Relaxed crystal structures

In15Mo8SbO48 (Cmm2), relaxed in r2SCANh:
{"group": "Cmm2", "cell": {"a": 13.54, "b": 13.485, "c": 9.575}, "sites": [["Sb", "2a", 0, 0, 0.3356], ["In", "2a", 0, 0, 0.6622], ["Mo", "2a", 0, 0, -0.0036], ["In", "2b", 0, 0.5, 0.3315], ["In", "2b", 0, 0.5, 0.6712], ["Mo", "2b", 0, 0.5, 0.0017], ["In", "4c", 0.25, 0.25, 0.3348], ["In", "4c", 0.25, 0.25, 0.6649], ["Mo", "4c", 0.25, 0.25, 0.0012], ["In", "4d", 0.2486, 0, 0.8411], ["In", "4d", 0.2479, 0, 0.1685], ["Mo", "4d", 0.2531, 0, 0.5074], ["In", "4e", 0, 0.2493, 0.8344], ["In", "4e", 0, 0.2494, 0.1643], ["Mo", "4e", 0, 0.2551, 0.4973], ["O", "4d", 0.1393, 0, 0.0056], ["O", "4d", 0.1478, 0, 0.3461], ["O", "4d", 0.1568, 0, 0.6492], ["O", "4d", 0.3586, 0, 0.0028], ["O", "4d", 0.3392, 0, 0.3528], ["O", "4d", 0.3432, 0, 0.6503], ["O", "8f", 0.1092, 0.2465, 0.0001], ["O", "8f", 0.0945, 0.2509, 0.3528], ["O", "8f", 0.0934, 0.2455, 0.644], ["O", "8f", 0.2499, 0.1411, 0.4989], ["O", "8f", 0.2515, 0.1557, 0.8489], ["O", "8f", 0.2516, 0.1562, 0.1488], ["O", "4e", 0, 0.1011, 0.4863], ["O", "4e", 0, 0.0938, 0.8426], ["O", "4e", 0, 0.0924, 0.1726], ["O", "4e", 0, 0.3933, 0.501], ["O", "4e", 0, 0.4036, 0.8433], ["O", "4e", 0, 0.4039, 0.1586]]}

In15IrMo8O48 (Cmm2), relaxed in r2SCANh:
{"group": "Cmm2", "cell": {"a": 13.522, "b": 13.538, "c": 9.5}, "sites": [["Ir", "2a", 0, 0, 0.3366], ["In", "2a", 0, 0, 0.6629], ["Mo", "2a", 0, 0, -0.0025], ["In", "2b", 0, 0.5, 0.3358], ["In", "2b", 0, 0.5, 0.6638], ["Mo", "2b", 0, 0.5, 0.0032], ["In", "4c", 0.25, 0.25, 0.3352], ["In", "4c", 0.25, 0.25, 0.6641], ["Mo", "4c", 0.25, 0.25, 0.0002], ["In", "4d", 0.2508, 0, 0.8334], ["In", "4d", 0.2479, 0, 0.1635], ["Mo", "4d", 0.2479, 0, 0.496], ["In", "4e", 0, 0.2526, 0.8364], ["In", "4e", 0, 0.2459, 0.1667], ["Mo", "4e", 0, 0.2477, 0.4995], ["O", "4d", 0.1416, 0, -0.0007], ["O", "4d", 0.1479, 0, 0.356], ["O", "4d", 0.1543, 0, 0.6517], ["O", "4d", 0.3588, 0, 0.0002], ["O", "4d", 0.3422, 0, 0.3473], ["O", "4d", 0.342, 0, 0.6479], ["O", "8f", 0.1082, 0.2483, 0.0023], ["O", "8f", 0.0944, 0.2492, 0.3511], ["O", "8f", 0.0936, 0.2459, 0.6498], ["O", "8f", 0.2504, 0.1415, 0.4995], ["O", "8f", 0.2518, 0.1564, 0.8515], ["O", "8f", 0.2495, 0.1555, 0.1501], ["O", "4e", 0, 0.1044, 0.4904], ["O", "4e", 0, 0.0959, 0.8559], ["O", "4e", 0, 0.0879, 0.1623], ["O", "4e", 0, 0.39, 0.4991], ["O", "4e", 0, 0.4069, 0.8491], ["O", "4e", 0, 0.4045, 0.1489]]}

In16Mo7SeO48 (Cmmm), relaxed in r2SCANh:
{"group": "Cmmm", "cell": {"a": 13.533, "b": 13.536, "c": 9.492}, "sites": [["Se", "2a", 0, 0, 0], ["Mo", "2b", 0.5, 0, 0], ["Mo", "4e", 0.25, 0.25, 0], ["Mo", "4h", 0.2513, 0, 0.5], ["Mo", "4j", 0, 0.2485, 0.5], ["In", "4k", 0, 0, 0.3315], ["In", "4l", 0, 0.5, 0.3348], ["In", "8m", 0.25, 0.25, 0.3352], ["In", "8o", 0.2463, 0, 0.1642], ["In", "8n", 0, 0.2481, 0.1632], ["O", "4g", 0.1336, 0, 0], ["O", "4g", 0.3568, 0, 0], ["O", "8o", 0.1559, 0, 0.3519], ["O", "8o", 0.3441, 0, 0.3496], ["O", "8p", 0.1088, 0.2503, 0], ["O", "16r", 0.0938, 0.2478, 0.3493], ["O", "8q", 0.2515, 0.1416, 0.5], ["O", "16r", 0.2496, 0.1557, 0.1493], ["O", "4j", 0, 0.1077, 0.5], ["O", "4j", 0, 0.39, 0.5], ["O", "8n", 0, 0.0898, 0.1421], ["O", "8n", 0, 0.4055, 0.1487]]}

In16Mo8O47Se (Pm), relaxed in r2SCANh:
{"group": "Pm", "cell": {"a": 9.741, "b": 9.554, "c": 9.639, "beta": 89.13}, "sites": [["Se", "1a", 0.1717, 0, 0.1066], ["Mo", "1a", -0.0513, 0, -0.0151], ["Mo", "1a", 0.5112, 0, 0.006], ["Mo", "1a", 0.0094, 0, 0.5044], ["Mo", "1a", 0.4902, 0, 0.5156], ["Mo", "1b", 0.246, 0.5, 0.2407], ["Mo", "1b", 0.7455, 0.5, 0.2431], ["Mo", "1b", 0.2462, 0.5, 0.7428], ["Mo", "1b", 0.7555, 0.5, 0.7516], ["In", "2c", 0.0012, 0.3363, -0.0043], ["In", "2c", 0.5029, 0.335, -0.008], ["In", "2c", -0.0017, 0.3359, 0.4959], ["In", "2c", 0.5007, 0.3372, 0.5], ["In", "2c", 0.271, 0.1729, 0.2689], ["In", "2c", 0.7482, 0.164, 0.2664], ["In", "2c", 0.2451, 0.1639, 0.7674], ["In", "2c", 0.7395, 0.1713, 0.7317], ["O", "1a", 0.8425, 0, 0.8357], ["O", "1a", 0.654, 0, 0.1424], ["O", "1a", 0.3633, 0, 0.8679], ["O", "1a", 0.1412, 0, 0.6456], ["O", "1a", 0.8651, 0, 0.3588], ["O", "1a", 0.6386, 0, 0.6378], ["O", "1a", 0.3647, 0, 0.3693], ["O", "2c", 0.1594, 0.3549, 0.1566], ["O", "2c", 0.8362, 0.3519, 0.8408], ["O", "2c", 0.6627, 0.3522, 0.1522], ["O", "2c", 0.3382, 0.3491, 0.8492], ["O", "2c", 0.1571, 0.3531, 0.6561], ["O", "2c", 0.8473, 0.3497, 0.3395], ["O", "2c", 0.6521, 0.3551, 0.651], ["O", "2c", 0.3465, 0.3535, 0.3516], ["O", "1b", 0.3958, 0.5, 0.1126], ["O", "1b", 0.1103, 0.5, 0.3923], ["O", "1b", 0.8967, 0.5, 0.1022], ["O", "1b", 0.6123, 0.5, 0.3861], ["O", "1b", 0.3924, 0.5, 0.6133], ["O", "1b", 0.105, 0.5, 0.8898], ["O", "1b", 0.8925, 0.5, 0.6086], ["O", "1b", 0.6069, 0.5, 0.8902], ["O", "2c", 0.4318, 0.1523, 0.1017], ["O", "2c", 0.098, 0.1479, 0.4127], ["O", "2c", 0.8909, 0.1486, 0.086], ["O", "2c", 0.5884, 0.1516, 0.4124], ["O", "2c", 0.4017, 0.148, 0.6039], ["O", "2c", 0.0657, 0.1551, 0.8901], ["O", "2c", 0.9056, 0.152, 0.5921], ["O", "2c", 0.6012, 0.1483, 0.901]]}

AuIn15Mo8O48 (Cm), relaxed in r2SCANh:
{"group": "Cm", "cell": {"a": 13.6, "b": 13.494, "c": 9.563, "beta": 90.6}, "sites": [["Au", "2a", 0.0076, 0, 0.3405], ["In", "2a", 0.0043, 0, 0.6653], ["Mo", "2a", 0.0096, 0, -0.002], ["In", "2a", 0.5047, 0, 0.3334], ["In", "2a", 0.5033, 0, 0.6666], ["Mo", "2a", 0.5094, 0, 0.0004], ["In", "4b", 0.2474, 0.251, 0.3352], ["In", "4b", 0.2469, 0.2507, 0.6646], ["Mo", "4b", 0.249, 0.2501, 0.0004], ["In", "4b", -0.0038, 0.2498, 0.8373], ["In", "4b", -0.0023, 0.2456, 0.166], ["Mo", "4b", -0.0016, 0.2499, 0.5029], ["In", "2a", 0.2555, 0, 0.834], ["In", "2a", 0.2622, 0, 0.164], ["Mo", "2a", 0.255, 0, 0.4974], ["In", "2a", 0.7576, 0, 0.8359], ["In", "2a", 0.7624, 0, 0.1693], ["Mo", "2a", 0.7482, 0, 0.505], ["O", "4b", -0.0034, 0.141, -0.0002], ["O", "4b", 0.0012, 0.1485, 0.349], ["O", "4b", 0.0003, 0.1561, 0.6491], ["O", "4b", 0.4989, 0.1413, 0.0022], ["O", "4b", 0.4975, 0.1606, 0.3504], ["O", "4b", 0.4984, 0.1573, 0.6493], ["O", "4b", 0.2573, 0.1095, -0.0018], ["O", "4b", 0.2472, 0.0939, 0.3496], ["O", "4b", 0.2473, 0.0939, 0.645], ["O", "4b", 0.7557, 0.1073, 0.0031], ["O", "4b", 0.7464, 0.0932, 0.3531], ["O", "4b", 0.7346, 0.0955, 0.6549], ["O", "4b", 0.139, 0.249, 0.4984], ["O", "4b", 0.153, 0.2499, 0.8555], ["O", "4b", 0.1545, 0.2492, 0.1458], ["O", "4b", 0.8576, 0.2477, 0.4997], ["O", "4b", 0.8412, 0.2484, 0.8469], ["O", "4b", 0.8419, 0.2496, 0.1531], ["O", "2a", 0.103, 0, 0.4971], ["O", "2a", 0.0992, 0, 0.8438], ["O", "2a", 0.1108, 0, 0.1141], ["O", "2a", 0.876, 0, 0.5326], ["O", "2a", 0.9119, 0, 0.8462], ["O", "2a", 0.92, 0, 0.1672], ["O", "2a", 0.39, 0, 0.4977], ["O", "2a", 0.4103, 0, 0.8453], ["O", "2a", 0.4131, 0, 0.1558], ["O", "2a", 0.6007, 0, 0.5006], ["O", "2a", 0.5983, 0, 0.8563], ["O", "2a", 0.6006, 0, 0.1459]]}

In16RuMo7O48 (Cmmm), relaxed in r2SCANh:
{"group": "Cmmm", "cell": {"a": 13.564, "b": 13.548, "c": 9.527}, "sites": [["Ru", "2a", 0, 0, 0], ["Mo", "2b", 0.5, 0, 0], ["Mo", "4e", 0.25, 0.25, 0], ["Mo", "4h", 0.2497, 0, 0.5], ["Mo", "4j", 0, 0.2497, 0.5], ["In", "4k", 0, 0, 0.3345], ["In", "4l", 0, 0.5, 0.3354], ["In", "8m", 0.25, 0.25, 0.3354], ["In", "8o", 0.2508, 0, 0.1657], ["In", "8n", 0, 0.2492, 0.1644], ["O", "4g", 0.1394, 0, 0], ["O", "4g", 0.3581, 0, 0], ["O", "8o", 0.157, 0, 0.3514], ["O", "8o", 0.3448, 0, 0.3504], ["O", "8p", 0.109, 0.25, 0], ["O", "16r", 0.094, 0.2495, 0.3505], ["O", "8q", 0.2505, 0.1414, 0.5], ["O", "16r", 0.2496, 0.1558, 0.1491], ["O", "4j", 0, 0.1083, 0.5], ["O", "4j", 0, 0.3907, 0.5], ["O", "8n", 0, 0.0934, 0.1511], ["O", "8n", 0, 0.4058, 0.1487]]}

In15RhMo8O48 (Cmm2), relaxed in r2SCANh:
{"group": "Cmm2", "cell": {"a": 13.528, "b": 13.536, "c": 9.489}, "sites": [["Rh", "2a", 0, 0, 0.3362], ["In", "2a", 0, 0, 0.6627], ["Mo", "2a", 0, 0, 0.0007], ["In", "2b", 0, 0.5, 0.336], ["In", "2b", 0, 0.5, 0.6637], ["Mo", "2b", 0, 0.5, 0.0025], ["In", "4c", 0.25, 0.25, 0.3351], ["In", "4c", 0.25, 0.25, 0.6641], ["Mo", "4c", 0.25, 0.25, 0.0001], ["In", "4d", 0.2511, 0, 0.834], ["In", "4d", 0.2475, 0, 0.1642], ["Mo", "4d", 0.2473, 0, 0.4966], ["In", "4e", 0, 0.2514, 0.8359], ["In", "4e", 0, 0.2468, 0.1662], ["Mo", "4e", 0, 0.2474, 0.4988], ["O", "4d", 0.1415, 0, -0.0007], ["O", "4d", 0.1491, 0, 0.3536], ["O", "4d", 0.1547, 0, 0.6511], ["O", "4d", 0.3588, 0, 0.0009], ["O", "4d", 0.3422, 0, 0.3489], ["O", "4d", 0.3424, 0, 0.6477], ["O", "8f", 0.1083, 0.2484, 0.0017], ["O", "8f", 0.0945, 0.2496, 0.3508], ["O", "8f", 0.0936, 0.2459, 0.6492], ["O", "8f", 0.2499, 0.1414, 0.4995], ["O", "8f", 0.2517, 0.1563, 0.851], ["O", "8f", 0.2498, 0.1555, 0.1498], ["O", "4e", 0, 0.1044, 0.4904], ["O", "4e", 0, 0.095, 0.8552], ["O", "4e", 0, 0.0892, 0.1611], ["O", "4e", 0, 0.3898, 0.4993], ["O", "4e", 0, 0.4064, 0.8496], ["O", "4e", 0, 0.4048, 0.1495]]}

In15NbMo8O48 (Cmm2), relaxed in r2SCANh:
{"group": "Cmm2", "cell": {"a": 13.522, "b": 13.527, "c": 9.553}, "sites": [["Nb", "2a", 0, 0, 0.3344], ["In", "2a", 0, 0, 0.6593], ["Mo", "2a", 0, 0, -0.0055], ["In", "2b", 0, 0.5, 0.3317], ["In", "2b", 0, 0.5, 0.6704], ["Mo", "2b", 0, 0.5, 0.001], ["In", "4c", 0.25, 0.25, 0.3341], ["In", "4c", 0.25, 0.25, 0.6642], ["Mo", "4c", 0.25, 0.25, 0.0004], ["In", "4d", 0.2477, 0, 0.8392], ["In", "4d", 0.2491, 0, 0.1686], ["Mo", "4d", 0.2526, 0, 0.5049], ["In", "4e", 0, 0.2482, 0.8344], ["In", "4e", 0, 0.2482, 0.164], ["Mo", "4e", 0, 0.2559, 0.4973], ["O", "4d", 0.139, 0, 0.007], ["O", "4d", 0.1489, 0, 0.35], ["O", "4d", 0.1565, 0, 0.6503], ["O", "4d", 0.3587, 0, 0.0013], ["O", "4d", 0.3429, 0, 0.3501], ["O", "4d", 0.3438, 0, 0.6523], ["O", "8f", 0.1084, 0.2473, 0], ["O", "8f", 0.0942, 0.253, 0.351], ["O", "8f", 0.0933, 0.2464, 0.6451], ["O", "8f", 0.2499, 0.1407, 0.4982], ["O", "8f", 0.2511, 0.156, 0.8488], ["O", "8f", 0.2508, 0.156, 0.1493], ["O", "4e", 0, 0.1036, 0.481], ["O", "4e", 0, 0.0933, 0.8411], ["O", "4e", 0, 0.0921, 0.1735], ["O", "4e", 0, 0.3935, 0.5014], ["O", "4e", 0, 0.4046, 0.8496], ["O", "4e", 0, 0.405, 0.1506]]}

AgIn15Mo8O48 (Cm), relaxed in r2SCANh:
{"group": "Cm", "cell": {"a": 13.598, "b": 13.51, "c": 9.543, "beta": 90.55}, "sites": [["Ag", "2a", 0.0077, 0, 0.3395], ["In", "2a", 0.0045, 0, 0.6665], ["Mo", "2a", 0.0077, 0, 0.0019], ["In", "2a", 0.5071, 0, 0.333], ["In", "2a", 0.5053, 0, 0.6663], ["Mo", "2a", 0.5071, 0, -0.0007], ["In", "4b", 0.2473, 0.2511, 0.3354], ["In", "4b", 0.2469, 0.2504, 0.6646], ["Mo", "4b", 0.2493, 0.2501, 0.0004], ["In", "4b", -0.0034, 0.2501, 0.8369], ["In", "4b", -0.0021, 0.2471, 0.166], ["Mo", "4b", -0.0018, 0.2487, 0.5019], ["In", "2a", 0.2539, 0, 0.8337], ["In", "2a", 0.2613, 0, 0.1632], ["Mo", "2a", 0.2566, 0, 0.4964], ["In", "2a", 0.7574, 0, 0.8365], ["In", "2a", 0.76, 0, 0.1687], ["Mo", "2a", 0.7512, 0, 0.5043], ["O", "4b", -0.003, 0.1413, 0.0004], ["O", "4b", 0.0002, 0.1504, 0.3506], ["O", "4b", 0, 0.1565, 0.65], ["O", "4b", 0.4987, 0.1413, 0.0017], ["O", "4b", 0.4978, 0.1591, 0.3508], ["O", "4b", 0.4986, 0.1567, 0.6493], ["O", "4b", 0.2563, 0.1092, -0.0017], ["O", "4b", 0.2472, 0.0939, 0.3496], ["O", "4b", 0.2464, 0.0935, 0.6448], ["O", "4b", 0.7556, 0.1077, 0.003], ["O", "4b", 0.7471, 0.0934, 0.3527], ["O", "4b", 0.7392, 0.0951, 0.6539], ["O", "4b", 0.1392, 0.2491, 0.4988], ["O", "4b", 0.1534, 0.2501, 0.8549], ["O", "4b", 0.1545, 0.2492, 0.1463], ["O", "4b", 0.8574, 0.2484, 0.5], ["O", "4b", 0.8413, 0.2491, 0.8475], ["O", "4b", 0.8421, 0.2502, 0.1531], ["O", "2a", 0.1022, 0, 0.4963], ["O", "2a", 0.0982, 0, 0.8467], ["O", "2a", 0.1084, 0, 0.1216], ["O", "2a", 0.8807, 0, 0.524], ["O", "2a", 0.9117, 0, 0.8474], ["O", "2a", 0.9179, 0, 0.1652], ["O", "2a", 0.3906, 0, 0.4981], ["O", "2a", 0.4099, 0, 0.8463], ["O", "2a", 0.4129, 0, 0.1553], ["O", "2a", 0.6034, 0, 0.5007], ["O", "2a", 0.5988, 0, 0.8562], ["O", "2a", 0.6002, 0, 0.1454]]}

In16OsMo7O48 (Cmmm), relaxed in r2SCANh:
{"group": "Cmmm", "cell": {"a": 13.562, "b": 13.552, "c": 9.531}, "sites": [["Os", "2a", 0, 0, 0], ["Mo", "2b", 0.5, 0, 0], ["Mo", "4e", 0.25, 0.25, 0], ["Mo", "4h", 0.2497, 0, 0.5], ["Mo", "4j", 0, 0.2499, 0.5], ["In", "4k", 0, 0, 0.3353], ["In", "4l", 0, 0.5, 0.3354], ["In", "8m", 0.25, 0.25, 0.3354], ["In", "8o", 0.251, 0, 0.1657], ["In", "8n", 0, 0.2494, 0.1645], ["O", "4g", 0.1391, 0, 0], ["O", "4g", 0.3581, 0, 0], ["O", "8o", 0.1571, 0, 0.3514], ["O", "8o", 0.3449, 0, 0.3505], ["O", "8p", 0.1089, 0.2498, 0], ["O", "16r", 0.094, 0.2495, 0.3506], ["O", "8q", 0.2506, 0.1414, 0.5], ["O", "16r", 0.2498, 0.1558, 0.1491], ["O", "4j", 0, 0.1083, 0.5], ["O", "4j", 0, 0.3907, 0.5], ["O", "8n", 0, 0.0936, 0.1517], ["O", "8n", 0, 0.4059, 0.1486]]}

BiIn15Mo8O48 (Cmm2), relaxed in HSE06:
{"group": "Cmm2", "cell": {"a": 13.609, "b": 13.642, "c": 9.576}, "sites": [["Bi", "2a", 0, 0, 0], ["In", "2a", 0, 0, 0.3271], ["In", "2b", 0, 0.5, 0.3228], ["In", "2b", 0, 0.5, 0.9885], ["In", "4c", 0.25, 0.25, 0.3215], ["In", "4c", 0.25, 0.25, 0.9927], ["In", "4d", 0.2468, 0, 0.4929], ["In", "4d", 0.2533, 0, 0.8206], ["In", "4e", 0, 0.2495, 0.4936], ["In", "4e", 0, 0.2557, 0.8201], ["Mo", "2a", 0, 0, 0.658], ["Mo", "2b", 0, 0.5, 0.6524], ["Mo", "4c", 0.25, 0.25, 0.6568], ["Mo", "4d", 0.2541, 0, 0.1585], ["Mo", "4e", 0, 0.2515, 0.1601], ["O", "4d", 0.0934, 0, 0.5004], ["O", "4d", 0.0977, 0, 0.788], ["O", "4d", 0.1072, 0, 0.1653], ["O", "4d", 0.3899, 0, 0.1564], ["O", "4d", 0.4047, 0, 0.508], ["O", "4d", 0.4073, 0, 0.8023], ["O", "4e", 0, 0.142, 0.6571], ["O", "4e", 0, 0.1605, 0.3036], ["O", "4e", 0, 0.1664, 0.0078], ["O", "4e", 0, 0.348, 0.0062], ["O", "4e", 0, 0.3476, 0.306], ["O", "4e", 0, 0.3599, 0.6534], ["O", "8f", 0.1412, 0.2523, 0.1572], ["O", "8f", 0.1566, 0.2496, 0.5073], ["O", "8f", 0.1568, 0.2509, 0.8046], ["O", "8f", 0.2464, 0.0926, 0.0075], ["O", "8f", 0.2494, 0.3904, 0.6562], ["O", "8f", 0.2499, 0.4063, 0.3029]]}

In15IrMo8O48 (Fmm2), relaxed in r2SCANh:
{"group": "Fmm2", "cell": {"a": 13.52, "b": 13.536, "c": 19.003}, "sites": [["Ir", "4a", 0, 0, 0.1684], ["In", "4a", 0, 0, 0.3316], ["Mo", "4a", 0, 0, -0.0008], ["In", "4a", 0, 0, 0.6676], ["In", "4a", 0, 0, 0.8318], ["Mo", "4a", 0, 0, 0.501], ["In", "8b", 0.25, 0.25, 0.1676], ["In", "8b", 0.25, 0.25, 0.3321], ["Mo", "8b", 0.25, 0.25, 0.0001], ["In", "8d", 0.2499, 0, 0.4167], ["In", "8d", 0.2489, 0, 0.0817], ["Mo", "8d", 0.2475, 0, 0.248], ["In", "8c", 0, 0.2476, 0.4182], ["In", "8c", 0, 0.2465, 0.0833], ["Mo", "8c", 0, 0.2479, 0.2497], ["O", "8d", 0.1414, 0, -0.0001], ["O", "8d", 0.1482, 0, 0.1778], ["O", "8d", 0.1557, 0, 0.3245], ["O", "8d", 0.3586, 0, -0.0003], ["O", "8d", 0.3426, 0, 0.1738], ["O", "8d", 0.3436, 0, 0.3252], ["O", "16e", 0.1082, 0.2485, 0.0011], ["O", "16e", 0.0945, 0.2489, 0.1755], ["O", "16e", 0.0936, 0.2462, 0.3248], ["O", "16e", 0.2514, 0.1414, 0.2498], ["O", "16e", 0.249, 0.1564, 0.4258], ["O", "16e", 0.2496, 0.1555, 0.075], ["O", "8c", 0, 0.1042, 0.2452], ["O", "8c", 0, 0.0932, 0.4249], ["O", "8c", 0, 0.088, 0.081], ["O", "8c", 0, 0.3898, 0.2495], ["O", "8c", 0, 0.4041, 0.4274], ["O", "8c", 0, 0.4047, 0.0745]]}
